Relaxed structures from a DFT study of these cases:
- dicarbonyl(methylcyclopentadienyl)(nitrosyl)molybdenum adsorbed on a full inhibitor layer of acetylacetone (enol) (bound by Hacac → C5H7O2* + ½ H2; 3.3 per nm²) on bare Mo(110)
- the reaction Mo(MeCp)(CO)2(NO) → O* + C8H7MoNO2* (Mo(MeCp)(CO)2(NO) = dicarbonyl(methylcyclopentadienyl)(nitrosyl)molybdenum) at a full inhibitor layer of acetylacetone (enol) (bound by Hacac → C5H7O2* + ½ H2; 3.3 per nm²) on bare Mo(110)
- the reaction [C5H7O2]* + Mo(MeCp)(CO)2(NO) → [C5H7O2]Mo(MeCp)(CO)(NO)* + CO (Mo(MeCp)(CO)2(NO) = dicarbonyl(methylcyclopentadienyl)(nitrosyl)molybdenum) at a full inhibitor layer of acetylacetone (enol) (bound by Hacac → C5H7O2* + ½ H2; 3.3 per nm²) on bare Mo(110)
- dicarbonyl(methylcyclopentadienyl)(nitrosyl)molybdenum adsorbed on a full inhibitor layer of acetylacetone (enol) (bound by Hacac → C5H7O2* + ½ H2; 3.3 per nm²), less one molecule per cell, on bare Mo(110)
- the reaction Mo(MeCp)(CO)2(NO) → O* + C8H7MoNO2* (Mo(MeCp)(CO)2(NO) = dicarbonyl(methylcyclopentadienyl)(nitrosyl)molybdenum) at a full inhibitor layer of acetylacetone (enol) (bound by Hacac → C5H7O2* + ½ H2; 3.3 per nm²), less one molecule per cell, on bare Mo(110)

They can include metastable forms and reference structures, such as a clean host or a free molecule. Learned potentials proposed many of the starting structures, and made any amorphous part.

A slab (C28H35Mo89NO11), relaxed in r2SCAN+rVV10 with the first 44 atoms held:
164
Lattice="12.9631 0 0 -6.1003 11.8623 0 0 0 27.5" pbc="T T F"
Mo 6.482 0 6
Mo 9.15 0.539 6
Mo 11.819 1.078 6
Mo 1.525 1.618 6
Mo 4.194 2.157 6
Mo 6.863 2.696 6
Mo 9.532 3.235 6
Mo -0.762 3.774 6
Mo 1.906 4.314 6
Mo 4.575 4.853 6
Mo 7.244 5.392 6
Mo -3.05 5.931 6
Mo -0.381 6.47 6
Mo 2.288 7.01 6
Mo 4.957 7.549 6
Mo 7.625 8.088 6
Mo -2.669 8.627 6
Mo 0 9.166 6
Mo 2.669 9.706 6
Mo 5.338 10.245 6
Mo -4.957 10.784 6
Mo -2.288 11.323 6
Mo 0 0 8.223
Mo 2.669 0.539 8.223
Mo 5.338 1.078 8.223
Mo 8.007 1.618 8.223
Mo 10.676 2.157 8.223
Mo 0.381 2.696 8.223
Mo 3.05 3.235 8.223
Mo 5.719 3.774 8.223
Mo 8.388 4.314 8.223
Mo -1.906 4.853 8.223
Mo 0.763 5.392 8.223
Mo 3.431 5.931 8.223
Mo 6.1 6.47 8.223
Mo 8.769 7.01 8.223
Mo -1.525 7.549 8.223
Mo 1.144 8.088 8.223
Mo 3.813 8.627 8.223
Mo 6.482 9.166 8.223
Mo -3.813 9.706 8.223
Mo -1.144 10.245 8.223
Mo 1.525 10.784 8.223
Mo 4.194 11.323 8.223
Mo 9.156 0.519 10.418
Mo 11.815 1.07 10.436
Mo 6.865 2.674 10.43
Mo 9.524 3.268 10.444
Mo -0.751 3.768 10.442
Mo 1.891 4.337 10.381
Mo 7.627 8.069 10.421
Mo -2.689 8.63 10.389
Mo -2.267 11.322 10.441
Mo 1.554 1.607 10.459
Mo 4.214 2.152 10.502
Mo 4.584 4.859 10.51
Mo 7.258 5.387 10.454
Mo -3.038 5.944 10.488
Mo -0.38 6.493 10.509
Mo 2.272 7.018 10.483
Mo 4.977 7.545 10.468
Mo -0.014 9.166 10.472
Mo 2.67 9.7 10.494
Mo 5.353 10.25 10.459
Mo -4.962 10.802 10.494
Mo 0.401 11.858 10.456
Mo 0.01 0.068 12.613
Mo 5.257 1.096 12.647
Mo 8.061 1.62 12.643
Mo 10.687 2.11 12.57
Mo 0.403 2.781 12.572
Mo 2.902 3.256 12.646
Mo 8.358 4.3 12.608
Mo 3.483 5.862 12.615
Mo 8.82 6.939 12.639
Mo 3.74 8.638 12.569
Mo -3.804 9.748 12.562
Mo -1.134 10.32 12.589
Mo 1.472 10.796 12.587
Mo 2.611 0.559 12.744
Mo 5.889 3.769 12.732
Mo 0.753 5.443 12.67
Mo 6.133 6.51 12.706
Mo -1.58 7.713 12.654
Mo 6.522 9.072 12.669
Mo 4.215 11.342 12.674
Mo -1.694 4.831 12.777
Mo 1.107 8.098 12.781
O 9.672 5.444 14.078
O 5.826 10.847 14.068
O 2.65 11.825 14.147
O -1.407 3.117 14.194
O 5.141 2.465 14.261
O 4.785 6.469 14.276
O 1.427 0.24 14.401
O 0.809 6.554 14.363
C 3.759 4.374 14.475
C 5.092 5.092 14.515
O 2.492 8.692 14.457
C 9.3 2.28 14.646
C 3.843 2.91 14.621
C -0.466 5.934 14.623
C -2.934 6.71 14.639
C 7.875 9.705 14.559
C -4.133 10.829 14.577
C 8.35 1.177 14.741
C 10.749 2.061 14.692
C -1.498 7.001 14.708
C 6.419 9.745 14.697
H 8.91 3.214 15.065
H 3.013 4.833 15.138
H 8.257 8.857 15.106
H -2.217 11.366 15.442
H -1.262 7.774 15.45
H 6.6 0.285 15.57
H -0.532 1.064 15.568
H 0.407 4.285 15.747
H 8.146 6.968 15.695
N 2.363 8.617 15.676
H -2.69 9.704 15.685
C -3.075 10.723 15.651
C 7.353 1.03 15.84
C 11.387 1.285 15.794
C 5.86 4.933 15.81
H 6.708 5.616 15.838
H 4.664 9.164 15.758
H 3.343 1.255 15.914
C 3.326 2.337 15.908
H 6.236 3.917 15.918
C -0.334 5.079 15.868
C 9.22 6.958 15.89
C 5.735 9.257 15.926
H 10.854 0.351 15.963
H 6.839 1.974 16.013
H 2.292 2.651 16.065
H -1.288 4.616 16.121
H 6.116 8.271 16.194
H -3.457 7.89 16.375
H 9.429 6.141 16.593
H -3.48 10.977 16.64
H 11.341 1.869 16.723
H 3.935 2.699 16.747
H 5.203 5.144 16.665
H -0.033 5.736 16.693
H 7.843 0.724 16.769
H 5.897 9.943 16.769
H 2.382 5.57 17.153
Mo 2.155 8.586 17.477
C 0.389 9.474 17.513
O -0.649 9.973 17.585
H 4.661 6.845 17.812
C 2.922 10.359 17.83
C 2.5 6.291 17.949
O 3.432 11.354 18.123
C 3.702 6.964 18.296
H 0.444 6.444 18.811
C 1.473 6.77 18.804
C 3.434 7.848 19.377
H 5.241 9.002 19.436
C 2.054 7.727 19.69
C 4.442 8.676 20.102
H 1.54 8.262 20.474
H 3.987 9.561 20.547
H 4.894 8.091 20.907

A slab (C28H35Mo89NO11), relaxed in r2SCAN+rVV10 with the first 44 atoms held:
164
Lattice="12.9631 0 0 -6.1003 11.8623 0 0 0 27.5" pbc="T T F"
Mo 6.482 0 6
Mo 9.15 0.539 6
Mo 11.819 1.078 6
Mo 1.525 1.618 6
Mo 4.194 2.157 6
Mo 6.863 2.696 6
Mo 9.532 3.235 6
Mo -0.762 3.774 6
Mo 1.906 4.314 6
Mo 4.575 4.853 6
Mo 7.244 5.392 6
Mo -3.05 5.931 6
Mo -0.381 6.47 6
Mo 2.288 7.01 6
Mo 4.957 7.549 6
Mo 7.625 8.088 6
Mo -2.669 8.627 6
Mo 0 9.166 6
Mo 2.669 9.706 6
Mo 5.338 10.245 6
Mo -4.957 10.784 6
Mo -2.288 11.323 6
Mo 0 0 8.223
Mo 2.669 0.539 8.223
Mo 5.338 1.078 8.223
Mo 8.007 1.618 8.223
Mo 10.676 2.157 8.223
Mo 0.381 2.696 8.223
Mo 3.05 3.235 8.223
Mo 5.719 3.774 8.223
Mo 8.388 4.314 8.223
Mo -1.906 4.853 8.223
Mo 0.763 5.392 8.223
Mo 3.431 5.931 8.223
Mo 6.1 6.47 8.223
Mo 8.769 7.01 8.223
Mo -1.525 7.549 8.223
Mo 1.144 8.088 8.223
Mo 3.813 8.627 8.223
Mo 6.482 9.166 8.223
Mo -3.813 9.706 8.223
Mo -1.144 10.245 8.223
Mo 1.525 10.784 8.223
Mo 4.194 11.323 8.223
Mo 9.153 0.514 10.419
Mo 11.819 1.059 10.427
Mo 6.873 2.684 10.41
Mo 9.529 3.262 10.445
Mo -0.754 3.767 10.441
Mo 1.889 4.324 10.376
Mo 7.261 5.388 10.427
Mo 2.269 6.99 10.433
Mo 4.961 7.552 10.448
Mo 7.618 8.063 10.417
Mo -2.673 8.66 10.385
Mo 1.54 1.605 10.462
Mo 4.202 2.154 10.524
Mo 4.591 4.853 10.489
Mo -3.042 5.945 10.478
Mo -0.375 6.489 10.512
Mo -0.002 9.162 10.507
Mo 2.661 9.686 10.508
Mo 5.349 10.249 10.452
Mo -4.967 10.809 10.504
Mo -2.277 11.332 10.469
Mo 0.39 11.846 10.495
Mo 3.744 8.571 12.536
Mo 0.002 0.037 12.64
Mo 8.063 1.625 12.649
Mo 10.718 2.088 12.555
Mo 0.42 2.761 12.563
Mo 8.356 4.299 12.59
Mo 3.413 5.904 12.558
Mo 8.767 6.93 12.617
Mo -1.694 7.677 12.606
Mo 6.52 9.065 12.626
Mo -3.818 9.691 12.568
Mo 5.36 1.191 12.673
Mo 2.898 3.276 12.663
Mo 5.877 3.829 12.686
Mo 0.741 5.455 12.675
Mo 6.107 6.452 12.714
Mo 1.535 10.784 12.683
Mo 4.181 11.318 12.675
Mo 2.639 0.514 12.79
Mo -1.68 4.797 12.764
Mo 1.072 8.169 12.801
Mo -1.133 10.326 12.819
O 4.328 0.054 13.922
O 9.643 5.365 14.047
N 0.387 9.686 14.073
O 5.77 10.747 14.085
O 8.762 0.087 14.211
O -1.326 3.097 14.158
O 4.642 6.682 14.181
O 5.172 2.667 14.252
O 1.313 0.189 14.387
O 0.77 6.539 14.377
C 3.703 4.52 14.458
C 4.993 5.33 14.507
C 7.834 9.627 14.46
C 9.371 2.377 14.624
C 3.872 3.067 14.63
C -0.477 5.894 14.635
C -2.974 6.642 14.583
C -1.541 6.916 14.588
C -4.261 10.794 14.631
C 10.799 2.083 14.679
C 6.378 9.609 14.669
C 8.389 1.323 14.754
H 9.023 3.339 15.008
H 8.261 8.784 14.981
H 2.938 4.925 15.133
H -1.287 7.825 15.188
H 2.932 7.453 15.433
H 3.396 10.102 15.372
H 6.51 0.684 15.535
H 12.432 1.021 15.578
H 8.121 6.879 15.635
C 7.342 1.332 15.804
C 11.4 1.3 15.798
H 0.384 4.292 15.82
C 9.193 6.909 15.833
H 3.544 1.373 15.889
H 6.955 2.344 15.914
C 3.396 2.446 15.907
C -0.379 5.069 15.899
C 5.682 5.275 15.851
H 6.528 5.958 15.886
H 5.022 8.455 15.905
H -2.913 9.775 15.945
C -3.43 10.73 15.875
H -2.675 11.5 15.9
H 10.823 0.393 15.981
C 5.881 9.112 15.988
H 2.335 2.649 16.06
H 6.04 4.267 16.056
H -1.333 4.589 16.121
Mo 0.55 9.307 16.14
C 2.649 8.17 16.186
C 2.905 9.555 16.161
H -3.508 7.859 16.289
H 6.68 8.549 16.472
H 4.974 5.563 16.639
H 9.428 6.128 16.566
H 5.625 9.95 16.645
H 11.387 1.904 16.715
H -0.134 5.739 16.73
H -4.083 10.845 16.75
H 7.742 1.014 16.772
H 3.959 2.85 16.757
C -0.435 10.782 16.891
C -0.917 8.51 17.121
C 2.348 10.129 17.337
C 1.918 7.888 17.377
H 2.405 11.167 17.626
O -0.92 11.606 17.56
H 1.583 6.912 17.695
O -1.687 8.093 17.896
C 1.771 9.092 18.125
C 1.184 9.236 19.489
H 0.71 10.21 19.613
H 0.434 8.469 19.68
H 1.964 9.142 20.25

A slab (C28H35Mo89NO11), relaxed in r2SCAN+rVV10 with the first 44 atoms held:
164
Lattice="12.9631 0 0 -6.1003 11.8623 0 0 0 27.5" pbc="T T F"
Mo 6.482 0 6
Mo 9.15 0.539 6
Mo 11.819 1.078 6
Mo 1.525 1.618 6
Mo 4.194 2.157 6
Mo 6.863 2.696 6
Mo 9.532 3.235 6
Mo -0.762 3.774 6
Mo 1.906 4.314 6
Mo 4.575 4.853 6
Mo 7.244 5.392 6
Mo -3.05 5.931 6
Mo -0.381 6.47 6
Mo 2.288 7.01 6
Mo 4.957 7.549 6
Mo 7.625 8.088 6
Mo -2.669 8.627 6
Mo 0 9.166 6
Mo 2.669 9.706 6
Mo 5.338 10.245 6
Mo -4.957 10.784 6
Mo -2.288 11.323 6
Mo 0 0 8.223
Mo 2.669 0.539 8.223
Mo 5.338 1.078 8.223
Mo 8.007 1.618 8.223
Mo 10.676 2.157 8.223
Mo 0.381 2.696 8.223
Mo 3.05 3.235 8.223
Mo 5.719 3.774 8.223
Mo 8.388 4.314 8.223
Mo -1.906 4.853 8.223
Mo 0.763 5.392 8.223
Mo 3.431 5.931 8.223
Mo 6.1 6.47 8.223
Mo 8.769 7.01 8.223
Mo -1.525 7.549 8.223
Mo 1.144 8.088 8.223
Mo 3.813 8.627 8.223
Mo 6.482 9.166 8.223
Mo -3.813 9.706 8.223
Mo -1.144 10.245 8.223
Mo 1.525 10.784 8.223
Mo 4.194 11.323 8.223
Mo 9.157 0.519 10.417
Mo 11.816 1.07 10.435
Mo 6.864 2.675 10.431
Mo 9.524 3.268 10.445
Mo -0.751 3.768 10.442
Mo 1.891 4.337 10.381
Mo 7.626 8.067 10.422
Mo -2.689 8.63 10.389
Mo -2.267 11.322 10.441
Mo 1.554 1.607 10.459
Mo 4.213 2.153 10.502
Mo 4.584 4.859 10.508
Mo 7.259 5.388 10.453
Mo -3.038 5.945 10.489
Mo -0.381 6.493 10.509
Mo 2.271 7.018 10.483
Mo 4.977 7.545 10.468
Mo -0.014 9.166 10.472
Mo 2.671 9.7 10.495
Mo 5.354 10.25 10.459
Mo -4.962 10.802 10.494
Mo 0.402 11.859 10.457
Mo 0.009 0.069 12.613
Mo 5.256 1.096 12.646
Mo 8.062 1.619 12.642
Mo 10.687 2.111 12.571
Mo 0.404 2.781 12.571
Mo 2.904 3.256 12.645
Mo 8.359 4.302 12.607
Mo 3.481 5.863 12.614
Mo 8.817 6.94 12.64
Mo 3.742 8.639 12.568
Mo -3.804 9.749 12.563
Mo -1.135 10.32 12.588
Mo 1.472 10.795 12.588
Mo 2.611 0.559 12.744
Mo 5.888 3.769 12.728
Mo 0.752 5.443 12.67
Mo 6.131 6.501 12.71
Mo -1.582 7.713 12.655
Mo 6.525 9.074 12.668
Mo 4.214 11.342 12.674
Mo -1.694 4.829 12.778
Mo 1.108 8.098 12.78
O 9.672 5.444 14.079
O 5.825 10.845 14.068
O 2.65 11.825 14.147
O -1.408 3.117 14.197
O 5.146 2.468 14.26
O 4.778 6.478 14.278
O 1.425 0.242 14.401
O 0.809 6.553 14.364
C 3.763 4.378 14.472
C 5.093 5.103 14.515
O 2.489 8.696 14.455
C 9.299 2.28 14.644
C 3.849 2.914 14.62
C -0.466 5.934 14.623
C -2.933 6.711 14.638
C 7.874 9.706 14.559
C -4.134 10.831 14.577
C 8.349 1.177 14.74
C 10.748 2.062 14.693
C -1.497 7.002 14.708
C 6.419 9.744 14.698
H 8.908 3.215 15.061
H 3.017 4.835 15.135
H 8.258 8.859 15.106
H -2.219 11.369 15.442
H -1.262 7.774 15.45
H 6.598 0.288 15.568
H -0.534 1.062 15.57
H 0.406 4.285 15.749
H 8.149 6.973 15.696
N 2.359 8.628 15.674
H -2.693 9.708 15.688
C -3.077 10.727 15.652
C 7.353 1.031 15.839
C 11.384 1.285 15.796
C 5.863 4.941 15.809
H 6.697 5.642 15.847
H 4.666 9.152 15.758
H 3.349 1.26 15.914
C 3.331 2.342 15.907
H 6.261 3.933 15.902
C -0.335 5.079 15.869
C 9.222 6.96 15.89
C 5.736 9.257 15.926
H 10.85 0.351 15.965
H 6.841 1.976 16.015
H 2.297 2.655 16.064
H -1.289 4.615 16.12
H 6.126 8.276 16.202
H -3.451 7.891 16.375
H 9.431 6.142 16.592
H -3.482 10.983 16.641
H 11.339 1.869 16.724
H 3.94 2.705 16.747
H 5.201 5.125 16.666
H -0.037 5.736 16.694
H 7.843 0.723 16.767
H 5.89 9.949 16.766
H 2.364 5.573 17.138
Mo 2.149 8.588 17.474
C 0.379 9.47 17.517
O -0.66 9.965 17.592
H 4.653 6.841 17.771
C 2.912 10.361 17.835
C 2.494 6.29 17.935
O 3.419 11.356 18.131
C 3.702 6.959 18.268
H 0.45 6.443 18.824
C 1.479 6.768 18.805
C 3.45 7.841 19.354
H 5.26 8.992 19.392
C 2.073 7.722 19.685
C 4.47 8.665 20.068
H 1.57 8.256 20.477
H 4.023 9.549 20.524
H 4.932 8.075 20.864

A slab (C20H28Mo88O8), relaxed in r2SCAN+rVV10 with the first 44 atoms held:
144
Lattice="12.9631 0 0 -6.1003 11.8623 0 0 0 25" pbc="T T F"
Mo 6.482 0 6
Mo 9.15 0.539 6
Mo 11.819 1.078 6
Mo 1.525 1.618 6
Mo 4.194 2.157 6
Mo 6.863 2.696 6
Mo 9.532 3.235 6
Mo -0.762 3.774 6
Mo 1.906 4.314 6
Mo 4.575 4.853 6
Mo 7.244 5.392 6
Mo -3.05 5.931 6
Mo -0.381 6.47 6
Mo 2.288 7.01 6
Mo 4.957 7.549 6
Mo 7.625 8.088 6
Mo -2.669 8.627 6
Mo 0 9.166 6
Mo 2.669 9.706 6
Mo 5.338 10.245 6
Mo -4.957 10.784 6
Mo -2.288 11.323 6
Mo 0 0 8.223
Mo 2.669 0.539 8.223
Mo 5.338 1.078 8.223
Mo 8.007 1.618 8.223
Mo 10.676 2.157 8.223
Mo 0.381 2.696 8.223
Mo 3.05 3.235 8.223
Mo 5.719 3.774 8.223
Mo 8.388 4.314 8.223
Mo -1.906 4.853 8.223
Mo 0.763 5.392 8.223
Mo 3.431 5.931 8.223
Mo 6.1 6.47 8.223
Mo 8.769 7.01 8.223
Mo -1.525 7.549 8.223
Mo 1.144 8.088 8.223
Mo 3.813 8.627 8.223
Mo 6.482 9.166 8.223
Mo -3.813 9.706 8.223
Mo -1.144 10.245 8.223
Mo 1.525 10.784 8.223
Mo 4.194 11.323 8.223
Mo 9.143 0.517 10.434
Mo 11.813 1.064 10.433
Mo 6.857 2.681 10.406
Mo 9.532 3.273 10.433
Mo -0.754 3.765 10.443
Mo 1.891 4.334 10.386
Mo 7.635 8.072 10.415
Mo -2.686 8.636 10.39
Mo 1.547 1.605 10.454
Mo 4.217 2.161 10.495
Mo 4.579 4.857 10.511
Mo 7.252 5.387 10.458
Mo -3.038 5.94 10.49
Mo -0.39 6.48 10.501
Mo 2.27 7.005 10.463
Mo 4.965 7.542 10.463
Mo 0.001 9.174 10.488
Mo 2.675 9.707 10.497
Mo 5.361 10.251 10.452
Mo -4.96 10.8 10.5
Mo -2.274 11.322 10.456
Mo 0.393 11.85 10.452
Mo 3.746 8.574 12.54
Mo 0.047 0.047 12.626
Mo 5.272 1.081 12.649
Mo 8.028 1.639 12.563
Mo 10.664 2.077 12.57
Mo 0.382 2.773 12.578
Mo 2.889 3.249 12.639
Mo 8.354 4.291 12.604
Mo 8.817 6.955 12.65
Mo -3.791 9.73 12.602
Mo -1.115 10.325 12.605
Mo 2.625 0.596 12.706
Mo 5.877 3.762 12.743
Mo 0.747 5.443 12.669
Mo 3.467 5.879 12.653
Mo 6.131 6.53 12.676
Mo -1.6 7.706 12.651
Mo 1.151 8.121 12.694
Mo 6.526 9.054 12.655
Mo 1.558 10.756 12.692
Mo 4.201 11.338 12.676
Mo -1.702 4.809 12.767
O 5.809 10.811 14.029
O 9.671 5.411 14.062
O -1.452 3.068 14.211
O 5.164 2.427 14.268
O 4.831 6.397 14.27
O 0.824 6.614 14.317
O 2.782 11.54 14.321
O 1.461 0.113 14.362
C 3.758 4.319 14.488
C 5.106 5.015 14.528
C 9.278 2.108 14.611
C 3.854 2.849 14.608
C -0.428 5.956 14.612
C -2.934 6.663 14.648
C -4.174 10.676 14.621
C 8.377 0.951 14.666
C 10.734 1.973 14.686
C -1.502 6.982 14.702
C 7.771 9.635 14.713
C 6.334 9.713 14.708
H 8.832 3.016 15.034
H 3.024 4.765 15.173
H 8.106 8.765 15.254
H -1.284 7.767 15.436
H 4.422 9.068 15.411
H -2.227 11.2 15.399
H 6.608 0.126 15.557
H 12.438 0.999 15.557
H 0.507 4.316 15.694
H 8.15 6.857 15.723
C -3.099 10.603 15.68
C 7.383 0.862 15.787
C 11.392 1.211 15.787
C 5.85 4.874 15.839
C -0.239 5.1 15.849
H 6.808 5.391 15.801
C 5.456 9.143 15.77
H -2.752 9.576 15.782
H 3.394 1.155 15.853
C 3.323 2.236 15.87
C 9.225 6.871 15.908
H 10.865 0.274 15.964
H 6.899 1.823 15.954
H 2.273 2.498 16.005
H 5.785 8.141 16.042
H 6.039 3.826 16.065
H -1.177 4.619 16.128
H -3.471 7.799 16.411
H 9.459 6.047 16.593
H 7.892 0.555 16.71
H 11.35 1.808 16.707
H 3.893 2.609 16.731
H 5.248 5.305 16.651
H 0.088 5.745 16.674
H 5.459 9.778 16.665
H -3.472 10.947 16.655

A slab (C28H35Mo89NO11), relaxed in r2SCAN+rVV10 with the first 44 atoms held:
164
Lattice="12.9631 0 0 -6.1003 11.8623 0 0 0 27.5" pbc="T T F"
Mo 6.482 0 6
Mo 9.15 0.539 6
Mo 11.819 1.078 6
Mo 1.525 1.618 6
Mo 4.194 2.157 6
Mo 6.863 2.696 6
Mo 9.532 3.235 6
Mo -0.762 3.774 6
Mo 1.906 4.314 6
Mo 4.575 4.853 6
Mo 7.244 5.392 6
Mo -3.05 5.931 6
Mo -0.381 6.47 6
Mo 2.288 7.01 6
Mo 4.957 7.549 6
Mo 7.625 8.088 6
Mo -2.669 8.627 6
Mo 0 9.166 6
Mo 2.669 9.706 6
Mo 5.338 10.245 6
Mo -4.957 10.784 6
Mo -2.288 11.323 6
Mo 0 0 8.223
Mo 2.669 0.539 8.223
Mo 5.338 1.078 8.223
Mo 8.007 1.618 8.223
Mo 10.676 2.157 8.223
Mo 0.381 2.696 8.223
Mo 3.05 3.235 8.223
Mo 5.719 3.774 8.223
Mo 8.388 4.314 8.223
Mo -1.906 4.853 8.223
Mo 0.763 5.392 8.223
Mo 3.431 5.931 8.223
Mo 6.1 6.47 8.223
Mo 8.769 7.01 8.223
Mo -1.525 7.549 8.223
Mo 1.144 8.088 8.223
Mo 3.813 8.627 8.223
Mo 6.482 9.166 8.223
Mo -3.813 9.706 8.223
Mo -1.144 10.245 8.223
Mo 1.525 10.784 8.223
Mo 4.194 11.323 8.223
Mo 9.14 0.506 10.438
Mo 11.819 1.071 10.418
Mo 6.86 2.666 10.43
Mo 9.514 3.262 10.441
Mo -0.753 3.772 10.439
Mo 1.895 4.334 10.38
Mo 7.262 5.383 10.449
Mo 4.991 7.543 10.445
Mo 7.635 8.064 10.413
Mo -2.675 8.643 10.406
Mo -2.293 11.356 10.4
Mo 1.547 1.61 10.462
Mo 4.211 2.165 10.499
Mo 4.59 4.855 10.508
Mo -3.031 5.956 10.497
Mo -0.375 6.495 10.509
Mo 2.298 7.006 10.457
Mo 0.002 9.181 10.489
Mo 2.674 9.694 10.543
Mo 5.345 10.254 10.47
Mo -4.967 10.801 10.488
Mo 0.39 11.858 10.469
Mo -3.825 9.755 12.55
Mo -0.006 0.06 12.614
Mo 5.281 1.098 12.635
Mo 10.701 2.119 12.553
Mo 0.409 2.782 12.569
Mo 2.908 3.26 12.646
Mo 8.347 4.296 12.592
Mo 3.454 5.899 12.614
Mo 8.83 6.938 12.624
Mo 3.764 8.663 12.615
Mo -1.203 10.367 12.62
Mo 2.611 0.548 12.735
Mo 8.073 1.575 12.668
Mo 5.899 3.776 12.73
Mo 0.753 5.43 12.657
Mo 6.113 6.514 12.684
Mo -1.565 7.718 12.674
Mo 6.535 9.053 12.658
Mo 4.233 11.423 12.676
Mo -1.69 4.822 12.766
Mo 1.181 8.02 12.76
Mo 1.397 10.72 12.842
N -0.13 9.222 13.86
O 2.406 9.172 14.043
O -1.3 3.103 14.147
O 9.62 5.39 14.051
O 5.816 10.797 14.067
O 8.756 0.085 14.224
O 5.129 2.499 14.238
O 4.77 6.502 14.246
O 1.402 0.235 14.379
O 0.846 6.483 14.393
C 3.744 4.405 14.472
C 5.077 5.128 14.514
C 9.411 2.373 14.617
C 3.836 2.943 14.624
C -0.412 5.833 14.639
C 7.878 9.695 14.575
C -4.152 10.83 14.58
C 10.836 2.085 14.676
C -2.926 6.587 14.664
C -1.509 6.837 14.657
C 6.429 9.708 14.694
C 8.418 1.331 14.776
H 9.067 3.341 14.989
H 2.996 4.859 15.135
H 8.279 8.856 15.123
H -1.266 7.706 15.269
H -2.244 11.4 15.424
H 6.485 0.922 15.61
H -0.48 1.029 15.557
H 4.682 8.9 15.602
C -3.093 10.755 15.649
H 8.163 6.957 15.687
Mo 0.878 9.396 15.663
H -2.698 9.741 15.71
C 11.45 1.3 15.785
H 0.474 4.212 15.782
C 5.807 5.01 15.834
H 6.781 5.496 15.797
H 3.407 1.275 15.92
C 7.432 1.377 15.88
C 3.336 2.356 15.909
C -0.276 4.997 15.894
C 9.233 6.901 15.895
C 5.716 9.121 15.856
H 10.88 0.389 15.97
H 7.249 2.42 16.136
H 2.289 2.625 16.061
H 5.955 3.963 16.091
H 2.938 7.751 16.144
H 6.19 8.184 16.149
H -1.227 4.531 16.155
H -3.391 7.819 16.371
H 3.347 10.411 16.504
H 5.206 5.481 16.623
H 9.394 6.093 16.62
H -3.495 11.031 16.632
H 11.439 1.901 16.703
H 0.016 5.664 16.713
H 5.728 9.8 16.718
C 0.029 10.719 16.743
H 7.828 0.872 16.766
H 3.923 2.742 16.751
C -0.439 8.661 16.841
C 2.475 8.376 16.901
C 2.757 9.759 17.134
O -0.536 11.443 17.47
O -1.243 8.302 17.616
C 1.934 7.865 18.134
H 1.569 6.856 18.271
C 2.403 10.054 18.477
H 9.311 0.172 18.628
H 7.604 0.029 19.062
C 1.911 8.877 19.079
C 2.478 11.391 19.118
H 1.488 8.815 20.072
H 2.735 11.309 20.175
